Relaxed structures: amorphous SiO2/HfO2 with an oxide layer of 50% Tc and 50% Zr

Each slab has the added oxide between SiO2 below and HfO2 above. Learned potentials melted, quenched and relaxed it. DFT then relaxed only its middle, for up to 12 steps.

A slab (Hf24O118Si24Tc4Zr4), relaxed in r2SCAN:
174
Lattice="10.5 0 0 0 10.5 0 0 0 31" pbc="T T F"
O 3.78 10.468 5.278
O 1.109 0.936 5.357
O 6.567 9.819 5.537
O 9.047 0.356 5.567
O 8.426 7.992 5.695
Si 2.573 0.771 6.037
Si 8.095 9.594 6.069
Si 10.237 1.318 6.192
O 10.096 2.97 6.202
O 6.473 6.124 6.194
Si 5.128 10.182 6.202
O 3.135 2.263 6.376
O 8.878 5.301 6.441
Si 7.968 6.648 6.551
O 5.051 3.951 6.721
O 5.435 1.147 6.884
O 4.681 8.892 7.087
Si 4.541 2.48 7.172
Si 9.962 4.317 7.164
Si 5.628 5.337 7.344
O 0.673 5.413 7.444
O 2.347 10.496 7.473
O 10.433 0.871 7.746
O 8.275 9.634 7.682
O 2.32 7.533 7.862
O 4.578 6.407 7.952
O 7.896 7.128 8.12
Si 3.906 7.888 8.101
Si 0.96 6.769 8.337
O 10.276 7.886 8.325
O 6.603 4.826 8.543
Si 1.273 0.52 8.577
O 9.624 3.639 8.611
Si 8.754 8.41 8.633
O 4.354 2.448 8.779
O 1.864 1.926 9.229
O 4.098 8.638 9.524
O 7.489 1.927 9.566
Si 3.104 2.802 9.788
Si 8.763 2.98 9.838
O 0.954 10.067 9.821
O 2.977 4.393 9.928
O 1.412 6.449 9.887
O 8.528 8.597 10.148
Si 6.586 4.726 10.165
O 5.185 0.486 10.496
O 8.094 4.277 10.544
Si 6.211 1.838 10.62
O 5.672 3.432 10.653
O 6.241 6.18 10.798
Si 4.378 9.543 10.83
O 9.702 2.245 10.922
Si 2.194 5.469 10.932
O 3.294 2.268 11.38
O 9.719 6.24 11.391
Si 1.213 9.967 11.433
O 2.869 9.75 11.54
O 1.056 4.53 11.591
O 5.381 8.617 11.746
Si 8.931 8.741 11.682
O 0.073 8.85 11.918
O 8.321 10.198 11.901
Si 6.306 7.279 12.004
O 6.729 1.739 12.148
O 3.074 6.067 12.163
O 0.847 0.829 12.273
O 7.846 7.727 12.409
Si 10.145 1.951 12.473
Tc 10.069 5.152 12.642
Si 7.649 0.684 12.965
Tc 3.593 2.329 13.176
O 10.453 3.331 13.237
O 8.366 4.81 13.161
O 5.752 6.5 13.313
O 8.98 1.428 13.494
O 4.616 3.627 13.546
O 4.209 0.806 13.699
O 0.192 6.133 13.829
O 2.212 2.601 14.047
O 6.74 10.415 14
Zr 3.734 6.245 14.246
Zr 7.058 5.4 14.61
O 3.949 8.128 14.728
Zr 5.178 9.716 15.012
O 2.224 5.363 15.225
O 5.176 5.517 15.683
O 8.184 6.486 15.655
O 7.162 3.798 15.765
O 6.877 9.004 16.137
O 8.434 0.921 16.193
O 4.881 0.334 16.483
O 10.261 4.302 16.534
Si 1.2 5.25 16.515
O 9.657 9.04 16.554
O 0.519 6.691 16.815
Tc 8.219 9.829 16.9
Zr 8.633 2.987 17.09
Hf 5.748 4.38 17.349
O 4.197 3.214 17.43
Hf 9.179 6.291 17.368
O 2.084 4.839 17.78
O 6.629 2.507 17.855
O 2.941 0.445 18.131
O 0.204 0.478 18.071
O 7.838 4.77 18.07
Hf 4.987 1.425 18.189
O 8.126 7.739 18.184
O 7.794 10.416 18.474
O 9.234 2.715 18.913
Tc 1.533 0.918 18.989
O 1.474 2.614 19.184
O 4.887 5.209 19.22
Hf 3.099 4.125 19.273
O 9.716 5.932 19.619
O 5.571 0.343 19.792
O 4.097 2.415 19.823
O 9.497 9.244 19.979
Hf 8.431 4.098 20.163
Hf 8.36 7.544 20.158
O 1.529 0.094 20.522
Hf 7.965 0.36 20.598
O 7.202 2.573 20.682
O 2.09 4.927 20.75
O 7.174 5.81 20.736
O 7.019 8.867 20.73
O 1.427 7.644 21.222
Hf 5.282 5.785 21.27
Hf 5.344 2.089 21.437
Hf 0.5 5.88 21.388
Hf 0.272 9.199 21.488
Hf 5.278 9.512 21.477
O 9.554 4.302 21.749
O 4.529 7.581 21.725
O 9.438 0.423 21.88
O 4.6 4.032 21.852
O 9.463 7.513 21.912
O 4.058 0.545 21.951
O 6.649 0.489 22.055
O 0.197 2.307 23.544
O 0.2 5.803 23.543
O 0.199 9.305 23.544
O 5.453 9.304 23.549
O 5.45 2.308 23.55
O 5.449 5.809 23.551
O 2.924 2.31 23.746
O 8.17 2.308 23.738
O 2.923 5.811 23.745
O 8.172 5.811 23.737
O 2.922 9.312 23.746
O 8.174 9.308 23.738
Hf 4.038 0.56 24.038
Hf 9.287 0.56 24.026
Hf 4.039 4.062 24.035
Hf 9.287 4.059 24.024
Hf 4.036 7.562 24.037
Hf 9.289 7.559 24.025
Hf 1.451 2.309 25.131
Hf 6.704 2.307 25.132
Hf 1.45 5.807 25.131
Hf 6.706 5.809 25.132
Hf 1.449 9.308 25.132
Hf 6.706 9.306 25.132
O 0.158 0.559 25.499
O 5.412 0.558 25.507
O 0.157 4.06 25.498
O 5.411 4.062 25.507
O 0.157 7.559 25.499
O 5.41 7.564 25.506
O 2.598 0.56 25.561
O 7.853 0.558 25.554
O 2.599 4.059 25.558
O 7.851 4.059 25.551
O 2.596 7.559 25.559
O 7.854 7.557 25.555

A slab (Hf24O118Si24Tc4Zr4), relaxed in r2SCAN:
174
Lattice="10.5 0 0 0 10.5 0 0 0 31" pbc="T T F"
O 0.8 4.905 5.303
O 2.121 7.28 5.287
O 0.813 2.128 5.649
O 3.674 9.359 5.592
O 4.831 1.484 5.697
O 10.127 7.461 5.658
O 3.021 3.514 5.764
Si 0.868 6.426 5.871
O 6.137 9.443 5.928
Si 1.425 3.586 6.052
O 0.05 10.174 6.061
Si 4.831 10.38 6.171
Si 3.241 7.932 6.259
O 5.405 4.219 6.437
O 4.287 6.705 6.443
Si 4.372 2.923 6.452
Si 9.913 8.779 6.612
O 6.742 6.724 6.68
Si 0.687 0.964 6.798
O 8.355 8.876 6.842
Si 6.857 8.357 6.924
Si 5.452 5.758 7.05
O 2.126 0.716 7.541
O 1.055 6.288 7.489
O 1.073 3.748 7.627
O 2.691 8.242 7.776
O 4.603 10.493 7.763
O 10.264 1.556 8.022
O 4.023 2.496 7.995
O 0.096 8.623 8.074
Si 3.498 0.993 8.393
Si 1.317 7.613 8.379
O 6.269 8.581 8.409
O 5.309 5.519 8.657
Si 0.381 2.865 8.781
O 9.668 3.68 9.439
Si 6.846 9.001 9.846
O 7.574 10.466 9.819
O 3.446 0.866 9.999
O 1.334 2.416 9.984
O 1.365 7.468 9.982
Si 5.144 5.086 10.198
O 5.658 3.532 10.467
O 7.964 7.989 10.452
O 3.611 5.427 10.697
O 5.581 9.075 10.857
O 9.839 0.922 10.96
Si 9.634 4.24 10.955
O 10.313 5.659 10.979
Si 8.283 0.517 11.175
O 6.075 5.912 11.215
Si 0.565 1.901 11.334
O 8.094 4.296 11.304
Si 0.659 6.96 11.356
Si 3.178 0.667 11.579
Si 6.845 3.302 11.557
O 7.404 1.791 11.668
O 3.213 9.569 11.846
O 10.418 3.234 11.991
Si 8.46 8.217 12.009
O 1.749 1.19 12.141
O 10.083 7.948 12.051
Si 4.654 8.898 12.143
Si 3.389 6.03 12.216
O 8.257 9.83 12.28
O 1.866 6.543 12.364
O 4.33 1.323 12.547
O 4.391 7.361 12.522
O 7.52 7.368 12.991
O 6.437 3.804 13.057
Hf 6.09 5.912 13.184
O 4.145 5.124 13.28
O 5.284 9.595 13.47
Si 5.016 0.639 13.871
O 6.274 1.356 14.492
O 7.635 5.298 14.715
Zr 7.204 3.082 14.93
O 3.848 0.637 15.084
O 5.466 6.511 15.416
O 8.931 2.781 15.743
O 0.876 7.46 15.77
O 7.672 7.725 16.148
Tc 6.994 6.21 16.156
O 6.192 3.815 16.362
O 1.697 5.017 16.624
Tc 2.972 0.635 16.661
O 9.425 5.697 16.652
O 1.993 9.792 16.708
O 8.961 0.28 16.803
O 1.986 2.023 16.784
Tc 0.521 6.269 16.886
Zr 9.291 2.33 17.637
O 9.605 8.321 17.663
O 6.881 5.755 17.847
O 3.993 0.604 18.015
O 3.978 3.684 18.028
O 0.079 3.636 18.236
Tc 9.223 9.836 18.26
O 0.051 0.808 18.434
Hf 5.874 3.727 18.426
O 7.435 2.35 18.471
Zr 2.069 3.745 18.488
O 0.825 6.713 18.562
O 7.627 9.962 18.919
O 2.158 2.269 19.927
O 5.411 2.348 20.012
O 9.885 9.737 20.036
O 5.993 4.814 20.102
O 1.903 4.908 20.125
O 6.026 7.607 20.131
O 9.045 7.332 20.303
O 2.2 10.189 20.321
Hf 7.144 1.148 20.372
O 9.129 1.849 20.394
O 9.066 4.796 20.371
O 5.521 10.343 20.4
Hf 0.168 6.081 20.534
Hf 0.501 0.954 20.578
Zr 3.843 0.95 20.603
Hf 7.354 6.31 20.712
O 0.62 7.673 21.682
Hf 5.627 8.727 21.683
Hf 9.087 3.427 21.821
Hf 2.192 3.739 21.832
Hf 5.511 3.742 21.797
O 3.842 7.799 21.752
Hf 9.15 8.798 21.808
O 0.491 2.502 21.941
O 7.207 2.473 21.903
Hf 2.261 8.865 21.889
O 7.645 10.237 21.906
O 3.803 2.442 21.968
O 3.874 4.922 22.276
O 0.387 5.006 22.264
O 7.294 4.972 22.311
O 7.417 7.683 22.252
O 0.329 10.249 22.28
O 3.835 10.313 22.317
O 2.135 3.846 23.914
O 5.632 3.848 23.916
O 9.134 3.842 23.918
O 2.134 9.094 23.93
O 5.633 9.095 23.93
O 9.133 9.091 23.928
O 2.135 1.12 24.117
O 5.637 1.12 24.119
O 9.135 1.115 24.122
O 2.134 6.372 24.114
O 5.64 6.372 24.119
O 9.137 6.37 24.115
Hf 0.386 0.006 24.413
Hf 3.885 0.007 24.413
Hf 7.384 0.005 24.415
Hf 0.385 5.257 24.4
Hf 3.885 5.26 24.4
Hf 7.387 5.258 24.403
Hf 2.136 2.596 25.499
Hf 5.636 2.596 25.5
Hf 9.136 2.591 25.502
Hf 2.136 7.839 25.509
Hf 5.637 7.841 25.511
Hf 9.137 7.838 25.509
O 0.386 1.448 25.931
O 3.886 1.449 25.93
O 7.386 1.447 25.935
O 0.388 3.886 25.87
O 3.882 3.888 25.87
O 7.381 3.885 25.872
O 0.385 6.692 25.93
O 3.885 6.693 25.929
O 7.391 6.692 25.933
O 0.386 9.133 25.885
O 3.884 9.133 25.885
O 7.381 9.132 25.886

A slab (Hf24O118Si24Tc4Zr4), relaxed in r2SCAN:
174
Lattice="10.5 0 0 0 10.5 0 0 0 31" pbc="T T F"
O 8.537 1.519 5.393
O 7.627 9.33 5.429
O 7.318 6.586 5.495
O 9.685 7.836 5.625
O 0.241 3.421 5.736
O 8.149 4.062 5.668
O 1.026 5.926 5.899
O 5.529 4.662 6.04
Si 7.677 0.293 6.123
Si 9.214 2.897 6.052
Si 8.112 7.9 6.059
Si 7.079 5.138 6.229
O 2.837 4.144 6.287
Si 1.261 4.443 6.537
Si 0.442 7.311 6.478
O 6.146 0.677 6.557
O 1.574 8.473 6.744
Si 4.309 4.074 6.965
O 4.557 2.524 7.278
O 8.451 0.153 7.541
O 9.367 2.627 7.65
O 7.882 7.853 7.68
O 7.405 5.312 7.821
Si 5.653 1.527 7.876
O 10.353 6.924 7.928
O 3.285 7.091 8.041
Si 2.449 8.462 8.127
O 0.984 4.418 8.156
Si 8.473 1.536 8.41
O 4.376 4.827 8.4
O 7.002 2.208 8.479
O 3.362 9.729 8.475
Si 7.291 6.694 8.669
O 5.745 7.101 8.818
Si 4.351 6.326 8.976
O 5.185 0.732 9.15
O 1.461 8.361 9.408
Si 0.182 7.377 9.47
Si 3.894 0.046 9.764
Si 0.743 4.433 9.764
O 9.124 1.247 9.854
O 7.84 6.343 10.142
O 2.733 1.06 10.24
O 0.569 5.992 10.23
O 9.551 8.319 10.172
O 9.912 3.706 10.308
O 1.968 3.651 10.495
O 3.836 6.388 10.506
Si 9.058 2.488 10.912
O 4.447 2.86 10.957
O 7.523 2.875 11.046
O 4.624 9.803 11.046
Si 2.897 2.467 11.072
O 7.362 9.582 11.327
Si 8.813 8.806 11.525
Si 7.421 6.412 11.738
O 5.967 7.151 11.801
Si 5.948 10.079 11.95
Si 4.494 6.481 11.992
Zr 5.965 3.443 12.069
O 9.663 1.948 12.321
O 9.809 9.778 12.34
O 8.481 7.47 12.394
O 7.312 5.008 12.459
O 6.136 1.099 12.576
O 2.489 2.087 12.615
O 4.63 5 12.58
O 3.688 7.553 12.933
Si 9.803 0.623 13.225
O 5.571 9.428 13.462
O 2.997 10.094 13.463
Si 2.277 1.012 13.804
Si 4.012 8.872 13.8
O 0.685 0.738 14.057
O 5.785 2.929 14.165
O 8.539 0.505 14.27
O 0.6 7.421 14.323
Zr 6.67 0.852 14.618
O 9.126 3.117 15.123
O 4.438 5.053 15.127
O 2.882 1.596 15.192
O 3.974 8.569 15.377
Tc 5.532 3.914 15.638
Tc 0.376 6.922 15.901
O 9.227 6.341 16.12
O 6.881 4.83 16.154
O 6.032 10.308 16.203
O 6.902 2.195 16.262
O 1.45 5.691 16.259
O 0.814 2.988 16.642
Tc 9.617 2.817 16.687
O 4.627 3.076 16.904
O 0.652 8.263 16.997
O 6.106 7.292 17.095
Hf 4.901 8.831 17.081
Zr 2.678 1.836 17.175
O 9.352 1.235 17.347
Hf 7.673 6.302 17.59
O 4.112 0.428 17.752
Hf 5.896 1.37 17.796
O 8.98 3.996 17.847
O 1.408 0.596 17.964
O 3.227 8.065 18.012
O 8.58 7.731 18.45
O 7.251 0.278 18.631
O 2.716 3.28 18.576
Hf 1.609 9.277 18.573
O 7.429 5.348 19.376
Hf 8.979 0.499 19.458
O 5.391 2.595 19.493
O 5.366 8.802 19.459
O 10.314 9.432 19.468
O 0.143 2.5 19.709
O 4.921 5.705 19.666
O 10.031 5.802 19.894
Hf 3.787 7.541 19.925
Zr 3.716 4.101 19.988
Hf 8.893 4.088 20.099
O 8.125 2.141 20.277
O 2.519 5.895 20.284
Hf 9.199 7.888 20.309
O 2.346 8.783 20.333
O 2.274 1.172 20.823
O 8.184 9.719 20.8
Tc 0.996 2.168 21.229
Hf 6.309 5.752 21.184
Hf 6.27 9.176 21.204
Hf 6.329 2.373 21.27
O 7.491 7.373 21.273
O 2.104 3.671 21.421
Hf 0.895 5.658 21.358
O 5.53 0.529 21.648
O 7.51 4.157 21.568
O 10.278 0.944 21.722
O 4.973 3.949 21.723
O 4.954 7.502 21.718
O 10.193 3.958 21.761
O 10.462 7.395 21.807
O 0.999 2.243 23.426
O 6.247 2.248 23.405
O 0.998 5.747 23.429
O 6.245 5.752 23.408
O 0.999 9.249 23.427
O 6.244 9.258 23.404
O 3.718 2.25 23.609
O 8.972 2.244 23.613
O 8.972 5.748 23.616
O 3.715 5.751 23.605
O 8.972 9.247 23.611
O 3.715 9.251 23.607
Hf 4.835 0.501 23.888
Hf 10.09 0.496 23.908
Hf 4.833 4.001 23.889
Hf 10.087 3.996 23.91
Hf 4.832 7.502 23.886
Hf 10.088 7.499 23.91
Hf 2.254 2.247 25.008
Hf 7.495 2.246 24.994
Hf 2.254 5.748 25.008
Hf 7.495 5.749 24.995
Hf 2.254 9.249 25.009
Hf 7.495 9.249 24.992
O 0.959 0.5 25.385
O 3.403 0.497 25.425
O 6.202 0.505 25.364
O 8.645 0.495 25.427
O 0.957 3.998 25.385
O 3.401 4 25.423
O 6.202 4.003 25.362
O 8.641 3.996 25.426
O 0.958 7.5 25.385
O 3.402 7.498 25.424
O 6.202 7.508 25.358
O 8.642 7.499 25.428

A slab (Hf24O118Si24Tc4Zr4), relaxed in r2SCAN:
174
Lattice="10.5 0 0 0 10.5 0 0 0 31" pbc="T T F"
O 0.289 7.352 5.336
O 8.168 8.371 5.335
O 7.539 0.433 5.494
O 8.546 5.795 5.544
O 2.95 8.216 5.541
O 5.524 9.154 5.466
O 7.878 3.098 5.87
Si 9.219 7.242 5.869
Si 7.068 9.426 5.936
O 3.415 0.221 6.196
O 10.325 4.081 6.241
Si 4.06 9.236 6.195
O 9.895 1.526 6.263
Si 1.636 7.568 6.262
Si 8.265 1.59 6.371
O 1.94 2.366 6.389
Si 8.732 4.411 6.362
Si 0.412 2.685 6.806
O 2.099 6.208 7.035
Si 2.875 1.327 7.24
O 9.375 7.399 7.486
O 1.203 8.597 7.452
O 7.112 9.356 7.568
O 4.313 8.902 7.747
O 4.19 2.051 7.886
O 8.316 4.594 7.906
O 7.849 1.303 7.95
Si 10.303 8.498 8.249
O 9.588 9.929 8.2
O 1.874 0.763 8.43
O 0.317 2.795 8.435
O 5.764 4.244 8.435
O 3.12 4.274 8.46
Si 2.657 5.803 8.51
Si 8.041 10.284 8.536
Si 4.426 3.384 8.789
Si 7.167 4.779 9.024
O 3.954 6.67 8.966
Si 4.2 8.228 9.182
Si 0.997 1.719 9.409
O 7.314 6.34 9.566
O 1.657 6.002 9.74
O 0.008 8.039 9.76
O 2.965 8.879 10.002
O 7.673 10.342 10.123
O 0.038 0.696 10.209
O 5.479 8.409 10.175
O 4.395 3.06 10.407
O 9.771 5.565 10.392
O 1.872 2.517 10.485
O 7.59 4.223 10.535
Si 0.432 6.666 10.53
Si 8.231 5.741 10.834
O 3.674 0.682 11.08
Si 3.264 2.248 11.278
Si 3.076 9.722 11.373
Si 0.222 0.062 11.673
Si 7.939 10.136 11.706
Si 5.509 8.348 11.787
O 9.465 9.47 11.837
O 1.594 9.778 11.989
O 0.612 7.088 12.065
O 8.215 6.637 12.162
O 5.439 6.792 12.343
O 6.844 9.092 12.291
O 4.139 8.99 12.37
O 0.165 1.296 12.675
O 8.037 0.864 12.762
O 2.927 2.496 12.839
O 5.455 4.107 13.133
Zr 9.617 7.573 13.336
Tc 4.93 5.604 13.623
O 3.198 5.595 13.862
O 10.064 5.558 13.988
Zr 1.38 1.944 14.108
Si 8.723 0.772 14.289
O 9.373 9.77 14.444
O 0.793 7.722 14.774
O 1.628 0.271 15.026
O 9.788 1.828 14.965
O 8.388 7.029 15.036
O 5.651 5.964 15.074
O 7.363 1.114 15.182
Zr 1.434 5.706 15.206
O 1.214 3.597 15.346
Si 9.035 5.574 15.287
O 8.316 4.169 15.587
O 5.428 2.951 15.714
O 6.489 8.701 15.822
Hf 0.528 9.326 15.868
O 10.214 5.484 16.469
Tc 6.563 2.054 16.57
Zr 9.929 3.299 16.594
O 3.336 0.553 16.887
O 2.339 6.064 16.851
O 9.26 8.797 16.869
Tc 7.598 8.202 16.981
O 5.785 0.778 17.283
O 8.348 2.088 17.322
O 7.426 6.584 17.42
O 1.357 8.717 17.513
O 1.024 1.798 17.573
Tc 2.655 1.481 18.08
O 6.379 3.287 18.12
O 3.556 2.958 18.221
O 7.153 9.111 18.419
Hf 1.707 7.038 18.517
O 9.829 3.757 18.584
Hf 8.122 2.692 19.354
Hf 5.037 4.066 19.542
O 2.771 0.594 19.575
O 5.668 5.854 19.692
O 0.081 6.427 19.679
O 9.158 0.972 19.755
O 2.372 5.085 19.816
O 2.995 7.617 19.811
O 6.587 1.101 19.876
Hf 0.498 4.373 20.244
Hf 7.633 9.835 20.301
O 6.644 3.529 20.684
O 1.247 2.578 20.815
O 9.23 8.859 20.809
O 4.218 2.823 21.015
O 9.272 3.284 21.037
O 6.37 8.553 21.077
Hf 2.611 6.562 21.446
Hf 6.272 6.664 21.447
Hf 9.925 1.462 21.527
Hf 9.964 7.231 21.544
Hf 2.754 1.42 21.568
Hf 5.993 1.813 21.618
O 8.104 6.06 21.921
O 1.228 7.934 21.856
O 4.509 0.471 22.047
O 7.934 0.628 22.046
O 0.874 5.378 22.008
O 1.069 0.391 22.081
O 4.466 5.854 22.066
O 2.761 1.638 23.692
O 6.257 1.635 23.691
O 9.76 1.632 23.691
O 2.753 6.886 23.687
O 6.26 6.883 23.689
O 9.762 6.883 23.689
O 2.759 4.359 23.882
O 6.26 4.358 23.882
O 9.76 4.355 23.878
O 2.76 9.611 23.883
O 6.259 9.608 23.881
O 9.76 9.607 23.88
Hf 1.01 0.228 24.174
Hf 4.51 0.228 24.175
Hf 8.01 0.225 24.173
Hf 1.008 5.477 24.171
Hf 4.509 5.475 24.17
Hf 8.011 5.474 24.171
Hf 2.759 2.892 25.275
Hf 6.259 2.89 25.274
Hf 9.76 2.891 25.273
Hf 2.758 8.14 25.271
Hf 6.259 8.14 25.27
Hf 9.76 8.139 25.272
O 1.01 1.6 25.646
O 4.51 1.6 25.647
O 8.009 1.599 25.643
O 1.009 6.849 25.645
O 8.011 6.849 25.641
O 4.505 6.85 25.638
O 1.007 4.042 25.7
O 4.509 4.042 25.7
O 8.011 4.041 25.701
O 1.008 9.291 25.701
O 4.51 9.29 25.7
O 8.009 9.29 25.7

A slab (Hf24O118Si24Tc4Zr4), relaxed in r2SCAN:
174
Lattice="10.5 0 0 0 10.5 0 0 0 31" pbc="T T F"
O 8.62 4.161 5.241
O 5.714 4.137 5.434
O 0.747 5.16 5.399
O 2.702 7.331 5.527
O 5.277 7.773 5.713
O 3.892 2.138 5.861
Si 7.195 4.681 5.911
O 7.341 6.293 5.85
O 3.81 9.864 6.038
Si 10.064 4.243 6.061
O 3.202 4.806 6.149
Si 2.022 5.938 6.116
Si 4.367 3.67 6.284
Si 3.845 8.242 6.281
O 0.061 2.708 6.41
O 7.486 8.92 6.499
Si 6.628 7.547 6.567
O 9.301 0.423 6.679
Si 3.911 0.792 6.819
Si 8.727 9.537 7.33
O 7.202 4.192 7.449
O 9.757 8.275 7.412
Si 9.943 1.676 7.534
O 9.688 4.899 7.512
O 1.394 6.51 7.498
O 2.667 0.768 7.83
O 5.21 1.019 7.815
O 4.679 3.568 7.873
O 3.847 7.892 7.885
O 6.277 7.185 8.134
Si 0.535 7.675 8.219
Si 8.517 4.153 8.369
O 8.979 2.593 8.486
O 1.433 8.998 8.463
O 0.371 0.977 8.665
Si 5.148 2.332 8.802
O 8.257 10.079 8.781
Si 1.675 0.043 8.867
Si 4.896 7.31 8.992
O 6.545 2.59 9.587
O 10.489 7.083 9.619
O 8.266 4.992 9.674
O 4.259 5.97 9.673
O 4.046 2.253 9.981
O 5.047 8.387 10.19
O 2.296 0.102 10.328
Si 8.413 9.979 10.429
O 1.821 5.726 10.89
O 9.963 10.01 10.962
O 7.666 0.771 11.097
Si 7.022 2.259 11.116
Si 3.426 5.714 11.066
Si 0.427 6.528 11.071
O 7.907 8.57 11.083
Si 8.352 4.971 11.27
Si 4.17 2.702 11.536
O 8.026 3.423 11.684
O 3.864 4.285 11.694
O 9.838 5.481 11.672
O 7.265 6.061 11.768
Si 4.615 8.334 11.761
Si 2.717 0.234 11.868
O 5.677 2.337 12.03
O 3.728 6.999 12.011
O 0.525 7.819 12.06
O 3.935 9.725 12.165
O 3.108 1.748 12.302
Si 7.371 7.608 12.298
Si 0.145 9.379 12.307
O 5.914 8.194 12.677
O 1.458 10.23 12.714
O 9.765 9.623 13.645
O 8.1 7.558 13.72
O 6.45 0.714 14.624
O 9.507 3.859 15.159
O 1.424 0.694 15.503
Zr 10.076 10.209 15.463
Hf 7.338 7.689 15.558
O 5.468 7.209 15.67
O 8.843 1.404 15.913
O 4.036 1.612 15.911
O 1.061 5.588 15.924
Tc 7.083 1.299 16.043
O 8.797 6.398 16.146
O 8.329 9.372 16.13
O 6.495 2.886 16.345
Tc 10.021 5.021 16.308
Tc 2.626 1.164 16.752
O 4.196 4.729 16.809
O 0.268 9.033 16.938
O 6.464 0.43 17.416
O 1.83 2.505 17.377
Hf 4.971 6.425 17.391
O 2.588 10.101 17.608
O 7.192 7.735 17.701
O 10.04 4.378 17.91
Hf 4.968 3.378 17.983
Zr 8.958 8.575 18.11
O 6.335 5.136 18.174
O 3.196 6.976 18.23
Hf 1.628 8.247 18.437
O 3.977 1.664 18.491
O 10.243 6.956 18.451
O 8.684 0.066 18.86
O 6.495 2.722 19.267
Hf 6.869 0.832 19.567
O 4.435 4.36 19.706
O 0.298 9.193 19.724
O 1.378 1.235 19.947
O 1.531 4.353 19.906
Zr 10.389 5.461 19.887
O 2.825 9.058 19.942
Hf 3.317 0.642 20.134
O 8.505 4.64 20.062
O 8.174 8.386 20.135
Zr 6.361 5.022 20.21
O 1.416 6.91 20.309
O 5.313 10.248 20.285
O 5.14 6.797 20.371
Hf 10.097 0.523 20.469
Hf 3.186 5.814 20.53
O 8.137 1.396 20.978
O 3.342 2.011 21.483
Hf 4.741 8.557 21.538
Hf 1.713 3.061 21.567
Hf 1.523 8.561 21.562
O 10.369 2.145 21.718
Hf 8.655 3.308 21.669
O 7.205 6.554 21.809
O 9.816 7.329 21.82
Tc 8.182 7.936 21.804
O 6.801 4.133 21.991
O 10.275 4.66 21.974
O 3.227 7.324 21.96
O 2.984 4.657 22.075
O 6.833 9.172 22.146
O 3.211 9.869 22.096
O 10.444 9.875 22.095
O 1.522 3.302 23.723
O 5.021 3.307 23.72
O 8.529 3.302 23.723
O 1.525 8.551 23.731
O 5.024 8.556 23.728
O 8.533 8.55 23.731
O 1.521 0.579 23.926
O 5.023 0.581 23.92
O 8.525 0.577 23.925
O 1.524 5.83 23.924
O 5.025 5.834 23.916
O 8.526 5.83 23.92
Hf 3.274 4.719 24.204
Hf 6.774 4.72 24.203
Hf 10.275 4.717 24.208
Hf 3.271 9.967 24.213
Hf 6.773 9.968 24.212
Hf 10.275 9.965 24.217
Hf 1.522 2.057 25.311
Hf 5.022 2.057 25.305
Hf 8.523 2.054 25.309
Hf 1.525 7.302 25.315
Hf 5.026 7.303 25.31
Hf 8.528 7.301 25.314
O 3.273 0.911 25.735
O 6.771 0.91 25.733
O 10.271 0.909 25.739
O 3.271 3.352 25.679
O 6.771 3.351 25.675
O 10.272 3.35 25.684
O 3.278 6.157 25.732
O 6.775 6.157 25.731
O 10.274 6.155 25.736
O 3.273 8.599 25.687
O 6.776 8.599 25.684
O 10.278 8.598 25.693
